Relaxed surfaces of Hf3S (Cmcm)

Miller indices refer to the conventional cell with roughly a = 3.4 Å, b = 10.3 Å, c = 8.9 Å. A slab's termination, or an adsorbate's site, needn't be the most stable one. Unless it was free, the lattice is the bulk crystal's, which may come from another functional.

A (010) slab with O added as an adsorbate (Hf24OS8), relaxed in RPBE with the first 22 atoms held:
33
Lattice="6.7677 0 0 0 8.9522 0 0 0 24.7482" pbc="T T F"
S 0 6.714 6.334
S 3.384 6.714 6.334
Hf 1.692 4.904 7.093
Hf 5.076 4.904 7.093
Hf 1.692 8.524 7.093
Hf 5.076 8.524 7.093
Hf 0 2.238 7.952
Hf 3.384 2.238 7.952
Hf 0 6.714 9.175
Hf 3.384 6.714 9.175
Hf 1.692 0.443 9.914
Hf 5.076 0.443 9.914
Hf 1.692 4.033 9.914
Hf 5.076 4.033 9.914
S 0 2.238 10.92
S 3.384 2.238 10.92
S 1.692 6.714 11.328
S 5.076 6.714 11.328
Hf 0 4.919 12.334
Hf 3.384 4.919 12.334
Hf 0 8.51 12.334
Hf 3.384 8.51 12.334
Hf 1.692 2.242 13.073
Hf 5.076 2.23 13.052
Hf 5.076 6.699 14.22
Hf 1.692 6.71 14.471
Hf 3.396 0.39 15.133
Hf 6.756 0.39 15.133
Hf 0.046 4.056 15.206
Hf 3.338 4.056 15.206
S 1.692 2.108 15.917
S 5.076 2.253 15.883
O 1.692 5.201 15.863
